Relaxed point defects in Mg3Al2Se6 (R3)

Each is one defect in a periodic cell, named by the atoms that it adds and removes. Nearby atoms may have rearranged, and its site needn't be the most stable one. Unless it was free, the lattice is the bulk crystal's, which may come from another functional.

Se in place of one Mg atom (Al10Mg14Se31, charge -1, atomic moments summing to 0.6 μB), loosely relaxed in r2SCAN+rVV10:
55
Lattice="0 -8.2084 -6.5487 10.663 -6.1563 0 -3.5543 -10.2605 6.5487" pbc="T T T"
Se 5.854 -14.51 -3.997
Se 2.552 -12.29 -3.953
Se 5.815 -10.109 -3.962
Se 2.274 -8.37 -3.982
Se 9.393 -16.237 -3.93
Se 9.517 -12.214 -3.721
Al 7.087 -8.189 -3.268
Al 7.104 -16.404 -3.19
Al 3.579 -14.345 -3.243
Al 3.548 -10.238 -3.174
Al -0.028 -8.104 -3.226
Al -0.031 -4.066 -3.099
Se 3.508 -18.459 -1.08
Se -0.016 -12.341 -1.085
Se 3.488 -6.096 -1.061
Se 7.063 -12.305 -1.037
Se 7.067 -8.152 -0.858
Se 7.042 -20.632 -0.845
Se -0.014 -16.365 -0.804
Se 7.077 -16.432 -0.773
Se 3.549 -14.352 -0.844
Se 3.542 -10.243 -0.754
Se 0.004 -8.191 -0.81
Se -0.052 -3.959 -0.677
Mg 5.758 -18.591 -0.082
Mg 9.328 -12.287 -0.056
Mg -1.091 -10.373 -0.08
Mg 5.747 -6.071 -0.059
Mg 2.462 -20.437 -0.025
Mg -1.37 -18.403 -0.035
Mg 2.454 -16.526 -0.003
Mg -1.25 -14.198 -0.011
Mg 5.964 -14.228 0.03
Mg 2.192 -12.34 0.004
Mg 6.025 -10.344 0.018
Mg 2.418 -8.034 0.01
Mg 9.45 -7.828 0.022
Mg 2.436 -4.141 0.01
Se 6.791 -23.642 0.314
Se 5.795 -18.654 2.511
Se -0.888 -10.231 2.485
Se -1.277 -6.307 2.539
Se 2.511 -16.397 2.57
Se -1.325 -14.167 2.597
Se 5.814 -14.228 2.585
Se 2.293 -12.485 2.572
Se 6.109 -10.25 2.59
Se 2.299 -8.04 2.587
Al 0.017 -12.302 3.316
Al 7.107 -12.33 3.349
Al 0.013 -8.166 3.331
Al 3.54 -14.371 3.426
Se 7.303 -16.75 4.908
Se 0.009 -12.248 5.716
Se 3.616 -14.364 5.779

Mg in place of one Se atom (Al10Mg16Se29, charge +2), relaxed in r2SCAN+rVV10:
55
Lattice="0 -8.2084 -6.5487 10.663 -6.1563 0 -3.5543 -10.2605 6.5487" pbc="T T T"
Se 5.811 -14.534 -4.003
Se 2.564 -12.301 -3.995
Se 9.412 -16.298 -3.902
Se 9.61 -12.304 -3.94
Se 5.875 -10.14 -3.946
Se 2.335 -8.297 -3.914
Al 7.102 -16.423 -3.164
Al 3.56 -14.349 -3.173
Al 3.62 -10.296 -3.168
Al 7.15 -8.27 -3.177
Al -0.063 -8.188 -3.194
Al 10.6 -10.285 -3.123
Mg 3.555 -6.165 -2.778
Se 7.096 -12.306 -1.078
Se 3.578 -18.44 -1.039
Se -0.003 -12.313 -1.037
Se 7.075 -20.548 -0.769
Se 0.008 -16.45 -0.767
Se 3.543 -14.309 -0.784
Se 3.569 -10.16 -0.768
Se 7.053 -8.181 -0.795
Se 0.073 -8.145 -0.808
Se 7.121 -16.374 -0.75
Se 0.049 -4.152 -0.722
Mg 5.963 -22.728 0.02
Mg 2.437 -20.339 0.015
Mg -1.338 -18.521 -0.04
Mg 5.801 -18.466 0.029
Mg 2.464 -16.506 -0.027
Mg -1.134 -14.254 -0.045
Mg 5.978 -14.194 0.047
Mg 2.208 -12.266 0.026
Mg -1.06 -10.351 0.005
Mg 2.509 -7.903 -0.025
Mg 5.58 -6.207 -0.024
Mg 2.55 -4.374 -0.029
Mg 9.281 -12.348 0.056
Mg 6.037 -10.401 0.062
Mg 9.518 -8.087 0.067
Se 5.887 -18.585 2.643
Se 5.825 -14.27 2.643
Se 2.311 -12.437 2.615
Se -1.044 -10.275 2.606
Se 6.089 -10.27 2.634
Se 2.278 -8.008 2.552
Se -1.285 -6.324 2.63
Se 2.467 -16.422 2.657
Se -1.246 -14.292 2.655
Al 0.043 -12.273 3.345
Al 3.563 -14.31 3.415
Al 7.089 -12.332 3.374
Al -0.007 -8.219 3.351
Se 7.082 -16.449 5.533
Se 0.003 -12.396 5.738
Se 3.445 -14.404 5.812

Mg in place of one Se atom (Al10Mg16Se29, charge +4), loosely relaxed in r2SCAN+rVV10:
55
Lattice="0 -8.2084 -6.5487 10.663 -6.1563 0 -3.5543 -10.2605 6.5487" pbc="T T T"
Al -0.159 -8.214 -4.468
Se 5.512 -14.889 -4.143
Se 2.278 -8.369 -3.999
Se 9.364 -16.399 -3.875
Se 9.431 -12.298 -3.923
Se 5.797 -10.188 -3.92
Se 2.398 -12.274 -3.818
Mg 3.485 -6.191 -3.262
Al 7.05 -16.535 -3.206
Al 10.54 -10.316 -3.188
Al 7.068 -8.281 -3.221
Al 3.376 -14.334 -3.068
Al 3.54 -10.29 -3.1
Se 7.191 -12.568 -1.176
Se 3.509 -18.515 -1.08
Se -0.082 -12.168 -1.04
Se 7.057 -20.436 -0.829
Se 6.977 -16.437 -0.794
Se 6.928 -8.257 -0.837
Se 3.362 -6.338 -0.78
Se -0.031 -4.204 -0.775
Se -0.079 -16.412 -0.702
Se 3.516 -14.29 -0.705
Se 3.54 -10.274 -0.705
Mg 2.443 -16.526 -0.15
Mg 6.037 -10.626 -0.185
Mg -1.211 -18.581 -0.099
Mg -1.166 -14.181 -0.123
Mg 5.786 -6.069 -0.106
Mg 5.827 -22.43 0.043
Mg 2.118 -12.283 0.049
Mg 2.334 -20.331 0.056
Mg 5.661 -18.479 0.084
Mg 5.939 -14.268 0.109
Mg 9.285 -8.363 0.094
Mg 9.176 -12.213 0.179
Mg 2.353 -4.27 0.196
Mg -1.437 -10.669 0.293
Mg 3.733 -8.264 0.872
Se 6.062 -10.348 2.442
Se -1.341 -14.262 2.549
Se 2.471 -16.426 2.551
Se 2.243 -12.406 2.608
Se 5.843 -18.559 2.696
Se 5.82 -14.376 2.698
Se -1.334 -6.339 2.677
Se -1.243 -10.328 2.817
Se 2.132 -8.063 2.799
Al 3.508 -14.301 3.336
Al 6.996 -12.369 3.331
Al -0.012 -12.339 3.372
Al -0.138 -8.263 3.43
Se 3.45 -14.289 5.731
Se -0.055 -12.486 5.746
Se 6.955 -16.451 6.169

Mg in place of one Se atom (Al10Mg16Se29, charge -2), loosely relaxed in r2SCAN+rVV10:
55
Lattice="0 -8.2084 -6.5487 10.663 -6.1563 0 -3.5543 -10.2605 6.5487" pbc="T T T"
Se 2.662 -12.338 -4.113
Se 2.244 -8.498 -4.087
Se 5.927 -14.485 -4.038
Se 9.673 -12.349 -3.989
Se 5.823 -10.074 -3.953
Se 9.414 -16.369 -3.921
Al 3.609 -14.42 -3.32
Al -0.007 -8.253 -3.252
Al 7.107 -16.41 -3.206
Al 3.555 -10.319 -3.185
Al 7.17 -8.236 -3.174
Al -0.005 -4.149 -3.174
Se 3.604 -6.1 -1.27
Se 7.116 -12.308 -1.071
Se 3.395 -18.283 -1.014
Se -0.05 -12.663 -0.998
Se 3.621 -14.41 -0.923
Se 0.014 -8.316 -0.874
Se 7.098 -20.374 -0.838
Se 7.14 -16.403 -0.787
Se 3.486 -10.318 -0.775
Se 7.071 -8.268 -0.784
Se 0.003 -4.203 -0.763
Mg -1.41 -17.807 -0.387
Mg 1.834 -16.365 -0.313
Mg -0.946 -14.983 -0.195
Mg 2.523 -4.082 -0.162
Mg 6.241 -22.647 -0.066
Mg 5.65 -18.428 -0.066
Mg 2.455 -8.025 -0.073
Mg 5.839 -6.13 -0.083
Mg 2.336 -20.243 -0.015
Mg 5.98 -14.223 0.005
Mg 2.184 -12.512 -0.002
Mg 9.325 -12.461 0.035
Mg -1.032 -10.6 -0.049
Mg 5.955 -10.433 0.039
Mg 9.518 -8.171 0.058
Mg 0.065 -16.404 2.268
Se 2.272 -7.967 2.438
Se 5.837 -18.715 2.538
Se -0.859 -10.178 2.47
Se 2.813 -16.389 2.592
Se -1.326 -14.097 2.554
Se 5.861 -14.134 2.592
Se 2.299 -12.512 2.601
Se 6.042 -10.219 2.601
Se -1.26 -6.304 2.561
Al -0.001 -12.194 3.312
Al 7.167 -12.24 3.334
Al 3.635 -14.309 3.468
Al -0.032 -8.132 3.84
Se 6.938 -16.554 5.423
Se -0.106 -12.037 5.704
Se 3.6 -14.245 5.872

Mg in place of one Se atom (Al10Mg16Se29, charge -4), loosely relaxed in r2SCAN+rVV10:
55
Lattice="0 -8.2084 -6.5487 10.663 -6.1563 0 -3.5543 -10.2605 6.5487" pbc="T T T"
Se 9.556 -12.328 -4.026
Se 9.531 -16.316 -3.903
Se 6.064 -14.492 -3.911
Se 2.545 -12.162 -3.929
Se 5.819 -10.129 -3.857
Se 2.324 -8.191 -3.893
Al 10.5 -10.278 -3.183
Al -0.02 -8.159 -3.184
Al 7.069 -8.194 -3.232
Al 7.209 -16.367 -3.14
Al 3.542 -10.207 -3.056
Mg 3.512 -5.81 -2.505
Se 3.649 -14.279 -0.962
Se 7.142 -20.5 -0.888
Se 3.524 -18.562 -0.943
Se 0.081 -12.312 -0.936
Se 7.155 -12.295 -0.908
Se 0.035 -16.476 -0.772
Se 0.059 -8.245 -0.805
Se 7.096 -8.129 -0.848
Se -0.18 -3.987 -0.801
Se 7.179 -16.401 -0.705
Se 3.531 -10.017 -0.671
Mg 5.925 -22.627 -0.153
Mg 2.592 -16.382 -0.22
Mg 2.614 -7.401 -0.168
Mg -1.106 -14.272 -0.072
Mg -1.289 -18.541 0.034
Mg 5.808 -18.475 -0.044
Mg 2.398 -12.346 0.019
Mg 6.016 -10.306 0.017
Mg 5.41 -6.289 -0.019
Mg 2.302 -4.59 0.039
Mg 2.316 -20.448 0.121
Mg 5.909 -14.194 0.148
Mg 9.438 -12.348 0.058
Mg 9.448 -7.983 0.073
Mg -1.024 -10.398 0.162
Al 3.536 -6.24 2.151
Se 2.539 -16.479 2.411
Se -1.443 -14.26 2.522
Se 5.807 -18.595 2.551
Se 2.55 -12.326 2.592
Se 6.311 -10.252 2.592
Se 2.351 -8.363 2.605
Se -1.057 -6.379 2.628
Se 5.911 -14.224 2.658
Se -0.942 -10.5 2.726
Al 7.234 -12.441 3.204
Al 0.113 -8.401 3.321
Al 0.281 -12.637 3.446
Al 2.212 -14.437 3.789
Se 7.128 -16.399 5.578
Se 3.415 -14.433 5.924
Se -0.107 -12.469 5.856

Mg in place of one Se atom (Al10Mg16Se29, charge +1, atomic moments summing to 0.3 μB), relaxed in r2SCAN+rVV10:
55
Lattice="0 -8.2084 -6.5487 10.663 -6.1563 0 -3.5543 -10.2605 6.5487" pbc="T T T"
Se 5.747 -14.565 -4.118
Se 9.402 -16.269 -3.909
Se 9.599 -12.301 -3.935
Se 2.534 -12.222 -3.901
Se 5.847 -10.105 -3.937
Se 2.322 -8.275 -3.906
Al 7.083 -16.379 -3.197
Al 3.52 -14.32 -3.217
Al -0.054 -8.174 -3.175
Al 7.168 -8.248 -3.204
Al 3.605 -10.23 -3.081
Al -0.044 -4.138 -3.12
Mg 3.729 -6.2 -2.755
Se 3.575 -18.519 -1.055
Se 7.084 -12.288 -1.064
Se -0.018 -12.314 -1.008
Se 7.097 -20.547 -0.778
Se 7.094 -16.364 -0.774
Se 3.547 -14.27 -0.812
Se 0.056 -8.166 -0.79
Se 7.089 -8.163 -0.824
Se -0.004 -16.482 -0.729
Se 3.532 -10.026 -0.684
Se 0.01 -4.124 -0.726
Mg 5.453 -6.227 -0.207
Mg 2.507 -16.509 -0.142
Mg 5.965 -22.721 0.022
Mg 2.403 -20.397 0.02
Mg -1.32 -18.589 -0.016
Mg 5.796 -18.477 0.013
Mg -1.122 -14.269 -0.01
Mg 5.966 -14.182 0.04
Mg 9.29 -12.343 0.041
Mg 2.225 -12.21 0.007
Mg -1.086 -10.351 0.024
Mg 6.023 -10.351 0.033
Mg 9.517 -8.071 0.052
Mg 2.465 -7.668 0.1
Mg 2.493 -4.536 0.082
Se 2.62 -16.413 2.5
Se 5.906 -18.61 2.618
Se 5.854 -14.24 2.632
Se 2.291 -12.475 2.602
Se -1.038 -10.314 2.632
Se 6.128 -10.257 2.611
Se -1.26 -6.355 2.627
Se -1.232 -14.34 2.66
Se 2.284 -8.088 2.674
Al 3.587 -14.324 3.397
Al 0.033 -12.333 3.375
Al 7.12 -12.316 3.366
Al -0.007 -8.257 3.393
Se 7.106 -16.433 5.539
Se 3.467 -14.43 5.793
Se -0.035 -12.504 5.768

Mg in place of one Se atom (Al10Mg16Se29, charge -1, atomic moments summing to 0.3 μB), relaxed in r2SCAN+rVV10:
55
Lattice="0 -8.2084 -6.5487 10.663 -6.1563 0 -3.5543 -10.2605 6.5487" pbc="T T T"
Se 2.629 -12.33 -4.075
Se 9.393 -16.343 -3.979
Se 5.876 -14.514 -4.033
Se 9.679 -12.324 -3.999
Se 5.837 -10.095 -3.961
Se 2.237 -8.495 -4.05
Al 3.571 -14.419 -3.29
Al -0.042 -8.248 -3.258
Al 7.097 -16.429 -3.225
Al 3.574 -10.32 -3.181
Al 7.161 -8.234 -3.213
Al -0.024 -4.118 -3.175
Se 3.565 -6.098 -1.234
Se 7.061 -12.339 -1.088
Se 3.416 -18.325 -1.016
Se -0.01 -12.648 -1.027
Se 3.535 -14.463 -0.892
Se -0.029 -8.311 -0.881
Se 7.147 -20.437 -0.848
Se 7.13 -16.425 -0.809
Se 3.518 -10.284 -0.775
Se 7.126 -8.227 -0.819
Se -0.021 -4.17 -0.771
Mg -1.171 -17.812 -0.226
Mg 1.847 -16.473 -0.237
Mg 6.143 -22.647 -0.069
Mg 5.689 -18.467 -0.08
Mg -0.932 -14.879 -0.148
Mg -1.048 -10.607 -0.075
Mg 2.394 -8.039 -0.079
Mg 5.812 -6.159 -0.069
Mg 2.488 -4.072 -0.124
Mg 2.36 -20.288 -0.016
Mg 5.933 -14.261 -0.005
Mg 2.217 -12.454 -0.013
Mg 9.28 -12.443 -0.001
Mg 6.005 -10.406 0.02
Mg 9.593 -8.064 -0.009
Se 5.851 -18.657 2.536
Mg 0.027 -16.398 2.473
Se -0.895 -10.191 2.451
Se 2.243 -7.985 2.455
Se -1.268 -6.313 2.529
Se 2.75 -16.386 2.558
Se 5.855 -14.182 2.586
Se -1.329 -14.075 2.562
Se 2.3 -12.487 2.589
Se 6.04 -10.249 2.588
Al 7.162 -12.274 3.31
Al 0.009 -12.177 3.32
Al 3.619 -14.302 3.426
Al -0.005 -8.162 3.71
Se 7.169 -16.434 5.473
Se -0.075 -12.06 5.713
Se 3.576 -14.291 5.833

Mg in place of one Se atom (Al10Mg16Se29, charge -3, atomic moments summing to 0.3 μB), loosely relaxed in r2SCAN+rVV10:
55
Lattice="0 -8.2084 -6.5487 10.663 -6.1563 0 -3.5543 -10.2605 6.5487" pbc="T T T"
Al 3.609 -14.373 -3.968
Se 9.584 -16.387 -3.902
Se 6.192 -14.485 -3.879
Se 9.486 -12.369 -3.921
Se 2.497 -12.057 -3.914
Se 5.824 -10.104 -3.877
Se 2.332 -8.101 -3.915
Al 10.552 -10.348 -3.152
Al 0 -8.195 -3.198
Al 7.095 -8.192 -3.221
Al 7.288 -16.406 -3.109
Al 3.529 -10.09 -3.124
Mg 3.889 -5.555 -2.554
Se 3.57 -14.317 -1.163
Se 3.576 -18.531 -0.975
Se 0.007 -12.36 -0.994
Se 7.035 -12.285 -0.882
Se 7.041 -20.594 -0.847
Se -0.03 -16.513 -0.766
Se 0.101 -8.208 -0.804
Se 7.071 -8.102 -0.825
Se 7.196 -16.399 -0.667
Se 3.513 -9.935 -0.733
Se -0.044 -4.136 -0.747
Mg 2.505 -16.427 -0.254
Mg 2.359 -12.275 -0.159
Mg -1.177 -14.313 -0.074
Mg 5.874 -22.732 0.011
Mg -1.321 -18.595 0.028
Mg 5.828 -18.493 0.017
Mg 9.322 -12.402 0.048
Mg 9.488 -8.108 0.041
Mg 2.37 -20.412 0.099
Mg 5.816 -14.241 0.07
Mg 5.962 -10.266 0.055
Mg 2.6 -7.45 0.064
Mg 5.423 -6.217 0.132
Mg 2.561 -4.513 0.095
Mg -0.976 -10.405 0.17
Se 2.536 -16.456 2.401
Se 2.636 -11.967 2.392
Se -1.425 -14.346 2.511
Se 5.829 -18.651 2.616
Se 5.532 -14.258 2.647
Se 6.249 -10.236 2.634
Se 2.167 -8.238 2.58
Se -1.376 -6.608 2.608
Se -0.951 -10.635 2.717
Al 6.973 -12.478 3.267
Al -0.048 -8.515 3.35
Al 2.869 -14.144 3.417
Al 0.504 -12.763 3.379
Se 7.088 -16.435 5.585
Se 3.411 -14.415 5.837
Se -0.026 -12.443 5.8

Al in place of one Se atom (Al11Mg15Se29, charge +1), relaxed in r2SCAN+rVV10:
55
Lattice="0 -8.2084 -6.5487 10.663 -6.1563 0 -3.5543 -10.2605 6.5487" pbc="T T T"
Se 5.804 -14.508 -4.018
Se 5.836 -10.092 -3.957
Se 9.389 -16.294 -3.905
Se 9.588 -12.318 -3.939
Se 2.505 -12.219 -3.866
Se 2.285 -8.301 -3.949
Al 7.086 -16.375 -3.156
Al 3.547 -14.293 -3.198
Al -0.069 -8.193 -3.184
Al 7.18 -8.248 -3.218
Al 3.595 -10.221 -3.106
Al -0.035 -4.177 -3.1
Al 3.89 -6.255 -2.834
Se 3.616 -18.574 -1.097
Se 7.078 -12.261 -1.053
Se -0.043 -12.316 -0.995
Se 7.091 -20.557 -0.76
Se 3.55 -14.254 -0.804
Se 0.066 -8.156 -0.791
Se 6.985 -8.09 -0.839
Se 0.002 -16.499 -0.721
Se 7.091 -16.362 -0.733
Se 3.524 -10.021 -0.707
Se 0.027 -4.135 -0.699
Mg 2.541 -16.537 -0.262
Mg -1.352 -18.599 -0.05
Mg 5.313 -6.201 -0.066
Mg 5.909 -22.729 0.008
Mg 2.398 -20.411 -0.004
Mg -1.124 -14.287 0.003
Mg 9.282 -12.343 0.049
Mg 2.208 -12.203 -0.006
Mg -1.087 -10.342 0.038
Mg 6.012 -10.323 0.035
Mg 9.451 -8.079 0.047
Mg 5.799 -18.483 0.054
Mg 5.967 -14.164 0.055
Mg 2.479 -7.691 0.12
Mg 2.526 -4.516 0.119
Se 2.843 -16.414 2.343
Se 5.882 -14.207 2.648
Se 2.294 -12.477 2.583
Se -1.026 -10.313 2.641
Se 6.13 -10.236 2.616
Se -1.25 -6.335 2.636
Se 5.929 -18.644 2.653
Se -1.234 -14.357 2.659
Se 2.281 -8.052 2.694
Al 3.606 -14.323 3.363
Al 0.037 -12.348 3.36
Al 7.13 -12.285 3.383
Al -0.015 -8.245 3.406
Se 7.058 -16.446 5.539
Se 3.387 -14.481 5.758
Se -0.04 -12.498 5.753

Al in place of one Se atom (Al11Mg15Se29, charge +3), relaxed in r2SCAN+rVV10:
55
Lattice="0 -8.2084 -6.5487 10.663 -6.1563 0 -3.5543 -10.2605 6.5487" pbc="T T T"
Al -0.175 -8.213 -4.505
Se 5.597 -14.733 -4.159
Se 9.475 -12.25 -4.026
Se 5.786 -10.116 -3.953
Se 9.361 -16.398 -3.903
Se 2.42 -12.228 -3.902
Se 2.183 -8.243 -3.774
Al 10.643 -10.27 -3.26
Al 7.058 -16.461 -3.234
Al 3.522 -10.227 -3.201
Al 3.387 -14.279 -3.109
Se 7.204 -12.539 -1.209
Al 1.525 -8.043 -1.165
Se -0.026 -12.207 -1.1
Se 3.528 -18.392 -1.022
Se 7.104 -20.406 -0.947
Se 6.995 -8.256 -0.879
Se 7.109 -16.414 -0.828
Se -0.071 -16.312 -0.756
Se 3.352 -6.427 -0.757
Se -0.024 -4.279 -0.841
Se 3.549 -14.239 -0.744
Se 3.399 -10.116 -0.739
Mg 6.106 -10.585 -0.225
Mg -1.181 -6.503 -0.177
Mg 5.827 -6.088 -0.247
Mg 5.907 -22.438 -0.071
Mg 2.361 -20.291 0.002
Mg -1.142 -18.448 0.023
Mg 5.742 -18.445 0.047
Mg 2.427 -16.444 0.004
Mg 5.983 -14.276 0.049
Mg -1.179 -14.102 0.006
Mg 2.127 -12.277 0.077
Mg -1.128 -10.372 0.071
Mg 9.347 -8.449 0.076
Mg 2.36 -4.253 0.089
Mg 4.014 -8.259 1.065
Se 6.016 -10.263 2.399
Se -1.322 -6.34 2.434
Se 2.429 -16.377 2.628
Se -1.272 -14.272 2.594
Se 5.819 -14.315 2.634
Se 2.254 -12.356 2.628
Se 5.869 -18.542 2.65
Se -1.164 -10.259 2.657
Se 2.157 -8.002 2.749
Al 3.531 -18.435 3.248
Al 7.049 -12.331 3.201
Al 3.495 -14.309 3.289
Al -0.055 -12.315 3.325
Al -0.14 -8.198 3.381
Se 3.482 -14.262 5.711
Se -0.068 -12.383 5.745
Se 7.03 -16.504 6.146

Al in place of one Se atom (Al11Mg15Se29, charge +5), loosely relaxed in r2SCAN+rVV10:
55
Lattice="0 -8.2084 -6.5487 10.663 -6.1563 0 -3.5543 -10.2605 6.5487" pbc="T T T"
Se 9.438 -16.247 -3.96
Se 5.831 -14.517 -3.976
Se 2.484 -12.259 -4.008
Se 9.581 -12.284 -3.977
Se 5.915 -10.212 -4.003
Se 2.372 -8.219 -3.908
Al 3.528 -14.351 -3.312
Al 7.099 -16.443 -3.218
Al 3.697 -10.365 -3.176
Al 10.519 -10.258 -3.174
Al 7.156 -8.344 -3.221
Al 3.567 -6.15 -3.236
Al -0.14 -8.133 -3.149
Se 3.499 -18.459 -1.2
Se 0.029 -12.359 -1.22
Se 7.144 -12.31 -1.177
Se 7.073 -20.606 -0.902
Se 3.533 -14.302 -0.913
Se 7.081 -8.222 -0.864
Se 3.575 -6.123 -0.916
Se 7.064 -16.439 -0.818
Se 3.625 -10.3 -0.811
Se -0.013 -4.048 -0.8
Se 0.02 -8.153 -0.733
Mg -1.13 -10.425 -0.201
Mg 5.746 -18.55 -0.144
Mg 5.997 -14.19 -0.099
Mg 2.194 -12.32 -0.053
Mg 6 -22.731 -0.011
Mg 2.468 -20.339 -0.007
Mg 2.877 -16.495 0.019
Mg -1.347 -13.901 -0.003
Mg 9.265 -12.229 0.027
Mg 6.083 -10.444 0.012
Mg 2.475 -8.228 0.01
Mg 9.492 -8.003 -0.022
Mg 2.397 -4.062 -0.005
Mg -1.543 -18.779 0.062
Mg 5.954 -6.154 0.052
Al -0.034 -8.273 2.396
Se 5.867 -18.563 2.497
Se 5.816 -14.336 2.505
Se 2.35 -12.372 2.52
Se -1.171 -10.352 2.456
Se 2.385 -16.415 2.586
Se -1.196 -14.35 2.587
Se 6.108 -10.297 2.562
Se 2.319 -8.181 2.568
Se -1.23 -6.276 2.606
Al 7.069 -12.392 3.229
Al 3.589 -14.232 3.349
Al 0.114 -12.223 3.263
Se 7.101 -16.392 5.368
Se 3.543 -14.324 5.727
Se 0.052 -12.254 5.654

Al in place of one Se atom (Al11Mg15Se29, charge -1), loosely relaxed in r2SCAN+rVV10:
55
Lattice="0 -8.2084 -6.5487 10.663 -6.1563 0 -3.5543 -10.2605 6.5487" pbc="T T T"
Se 2.374 -8.359 -4.081
Se 9.297 -16.324 -4.049
Se 5.827 -14.484 -3.951
Se 9.746 -12.396 -4.022
Se 5.934 -10.171 -3.962
Se 2.523 -12.232 -3.922
Al 7.074 -16.418 -3.217
Al 3.552 -14.256 -3.151
Al 3.633 -10.186 -3.227
Al 0.021 -4.222 -3.182
Al 0.064 -8.343 -3.137
Se 7.216 -12.41 -1.095
Se 3.396 -18.469 -1.043
Se 3.565 -6.207 -1.011
Se 7.115 -20.512 -0.865
Se 7.17 -8.171 -0.874
Se 6.721 -16.431 -0.804
Se 3.355 -14.132 -0.758
Se -0.223 -11.628 -0.805
Se 3.873 -10.279 -0.823
Se -0.061 -4.388 -0.775
Se -0.049 -16.169 -0.69
Al 0.31 -8.998 -0.712
Mg -1.284 -18.435 -0.091
Mg 6.093 -22.762 -0.012
Mg 2.382 -20.426 0.028
Mg 5.62 -18.609 -0.01
Mg 2.438 -16.429 -0.022
Mg 5.805 -14.113 -0.045
Mg -1.155 -13.889 -0.021
Mg 2.131 -11.931 0.034
Mg 6.295 -10.42 -0.022
Mg 9.596 -8.237 -0.027
Mg -1.289 -6.852 -0.01
Mg 5.802 -6.164 0.005
Mg 2.391 -4.316 0.047
Mg 2.636 -8.196 0.187
Mg -1.792 -9.966 0.538
Se 5.9 -18.695 2.565
Se 2.608 -16.409 2.564
Se -1.257 -14.178 2.555
Se 5.877 -14.205 2.555
Se 2.283 -12.46 2.588
Se 6.054 -10.271 2.554
Se -1.196 -6.22 2.595
Se 2.368 -8.013 2.775
Se -1.006 -10.21 2.951
Al 3.609 -18.486 3.283
Al 3.591 -14.355 3.342
Al 7.16 -12.28 3.281
Al 0.022 -12.329 3.402
Al 0.055 -8.099 3.433
Se 7.109 -16.525 5.482
Se 3.61 -14.352 5.756
Se -0.035 -12.401 5.787

Al in place of one Se atom (Al11Mg15Se29, charge -3), relaxed in r2SCAN+rVV10:
55
Lattice="0 -8.2084 -6.5487 10.663 -6.1563 0 -3.5543 -10.2605 6.5487" pbc="T T T"
Se 9.409 -16.339 -3.995
Se 2.628 -12.392 -3.961
Se 5.86 -10.137 -3.956
Se 2.276 -8.524 -4.048
Se 5.929 -14.537 -3.925
Se 9.741 -12.386 -3.943
Al 7.173 -16.467 -3.174
Al 3.598 -14.477 -3.223
Al 3.57 -10.31 -3.192
Al 7.125 -8.225 -3.223
Al 0 -4.176 -3.167
Al 0.094 -8.341 -2.956
Se 3.629 -6.148 -1.091
Se 3.494 -18.484 -1.042
Se -0.001 -12.391 -0.992
Se 7.01 -12.083 -1.028
Se 7.107 -20.485 -0.799
Se 7.057 -16.51 -0.772
Se 3.68 -14.376 -0.81
Se 3.47 -10.222 -0.792
Se 7.1 -8.169 -0.823
Se -0.002 -3.916 -0.772
Se 0.024 -16.445 -0.737
Al -0.402 -8.014 -0.612
Mg -1.278 -18.441 -0.077
Mg 2.221 -7.977 -0.098
Mg 2.369 -20.381 0.011
Mg 5.699 -18.524 0.009
Mg 2.387 -16.498 -0.036
Mg -1.075 -14.37 0.023
Mg 6.196 -14.188 -0.046
Mg 2.248 -12.378 -0.027
Mg 9.527 -7.925 0.02
Mg 5.789 -6.144 0.05
Mg 2.427 -4.303 0.005
Mg 6.072 -22.641 0.075
Mg -1.088 -10.455 0.102
Mg 5.861 -10.257 0.086
Mg 9.194 -11.986 0.213
Al 0.014 -8.252 1.792
Se 5.844 -18.681 2.584
Se 2.629 -16.416 2.574
Se -1.282 -14.277 2.619
Se 5.879 -14.196 2.561
Se 2.291 -12.527 2.577
Se 6.073 -10.274 2.646
Se 2.414 -8.157 2.568
Se -1.088 -10.339 2.699
Se -1.196 -6.253 2.748
Al -0.025 -12.343 3.315
Al 7.184 -12.322 3.342
Al 3.612 -14.372 3.364
Se 7.102 -16.326 5.46
Se -0.025 -12.384 5.731
Se 3.594 -14.338 5.788

Al in place of one Se atom (Al11Mg15Se29, charge +2, atomic moments summing to 0.4 μB), relaxed in r2SCAN+rVV10:
55
Lattice="0 -8.2084 -6.5487 10.663 -6.1563 0 -3.5543 -10.2605 6.5487" pbc="T T T"
Se 5.789 -14.525 -4.037
Se 5.875 -10.141 -3.954
Se 9.42 -16.285 -3.906
Se 9.584 -12.303 -3.946
Se 2.519 -12.229 -3.893
Se 2.353 -8.235 -3.92
Al 7.103 -16.393 -3.169
Al 3.545 -14.31 -3.182
Al 7.165 -8.271 -3.209
Al -0.063 -8.168 -3.193
Al 10.611 -10.313 -3.12
Al 3.633 -10.236 -3.126
Al 3.697 -6.211 -2.738
Se 3.604 -18.499 -1.063
Se 7.079 -12.284 -1.075
Se -0.027 -12.319 -1.014
Se 7.087 -20.558 -0.766
Se 0.01 -16.48 -0.763
Se 7.108 -16.358 -0.754
Se 3.548 -14.28 -0.791
Se 0.069 -8.144 -0.806
Se 7.029 -8.146 -0.827
Se 3.554 -10.073 -0.728
Se 0.023 -4.147 -0.719
Mg -1.329 -18.555 -0.058
Mg 2.5 -16.519 -0.147
Mg 5.502 -6.204 -0.073
Mg 5.941 -22.73 0.007
Mg 2.427 -20.371 0.005
Mg 5.816 -18.472 0.028
Mg -1.121 -14.287 -0.034
Mg 2.208 -12.229 0.005
Mg -1.078 -10.348 0.015
Mg 5.974 -14.176 0.052
Mg 9.267 -12.351 0.051
Mg 6.032 -10.366 0.056
Mg 9.488 -8.078 0.058
Mg 2.466 -7.83 0.07
Mg 2.481 -4.384 0.096
Se 2.551 -16.426 2.522
Se 5.918 -18.601 2.64
Se 5.839 -14.261 2.644
Se 2.314 -12.439 2.597
Se -1.04 -10.322 2.618
Se 6.123 -10.254 2.625
Se 2.278 -8.029 2.631
Se -1.28 -6.35 2.625
Se -1.2 -14.388 2.671
Al 3.568 -14.316 3.379
Al 0.056 -12.325 3.352
Al 7.102 -12.323 3.378
Al -0.02 -8.251 3.366
Se 7.082 -16.45 5.54
Se -0.011 -12.458 5.749
Se 3.419 -14.437 5.776
